Relaxed crystal structures

Hf12Zn12N4Cl (R3m), no spin, relaxed in r2SCAN:
{"group": "R3m", "cell": {"a": 8.528, "c": 21.139}, "sites": [["Hf", "9b", 0.1241, 0.8759, 0], ["Hf", "9b", 0.1294, 0.8706, 0.7451], ["Hf", "9b", 0.1955, 0.8045, 0.5473], ["Hf", "9b", 0.2086, 0.7914, 0.2938], ["Zn", "3a", 0, 0, 0.105], ["Zn", "3a", 0, 0, 0.3127], ["Zn", "3a", 0, 0, 0.5182], ["Zn", "9b", 0.1067, 0.8933, 0.4112], ["Zn", "9b", 0.1642, 0.8358, 0.1461], ["Zn", "9b", 0.2226, 0.7774, 0.8827], ["N", "3a", 0, 0, 0.6869], ["N", "9b", 0.1706, 0.8294, 0.6463], ["Cl", "3a", 0, 0, 0.8185]]}

Hf12Zn12SiN4 (F-43m), no spin, relaxed in r2SCAN:
{"group": "F-43m", "cell": {"a": 12.077}, "sites": [["Si", "4a", 0, 0, 0], ["Hf", "24f", 0.2025, 0, 0], ["Hf", "24g", 0.0639, 0.25, 0.25], ["N", "16e", 0.1281, 0.1281, 0.1281], ["Zn", "16e", 0.625, 0.625, 0.625], ["Zn", "16e", 0.8306, 0.8306, 0.8306], ["Zn", "16e", 0.4189, 0.4189, 0.4189]]}

Hf6Zn6B (Fd-3m), no spin, relaxed in r2SCAN:
{"group": "Fd-3m", "origin": 2, "cell": {"a": 12.072}, "sites": [["Hf", "48f", 0.4331, 0.125, 0.125], ["Zn", "16c", 0, 0, 0], ["Zn", "32e", 0.2063, 0.2063, 0.2063], ["B", "8b", 0.375, 0.375, 0.375]]}

Hf3Zn3N (Fd-3m), relaxed in revTPSS:
{"group": "Fd-3m", "origin": 2, "cell": {"a": 11.877}, "sites": [["Hf", "48f", 0.4376, 0.125, 0.125], ["Zn", "16c", 0, 0, 0], ["Zn", "32e", 0.2065, 0.2065, 0.2065], ["N", "16d", 0.5, 0.5, 0.5]]}
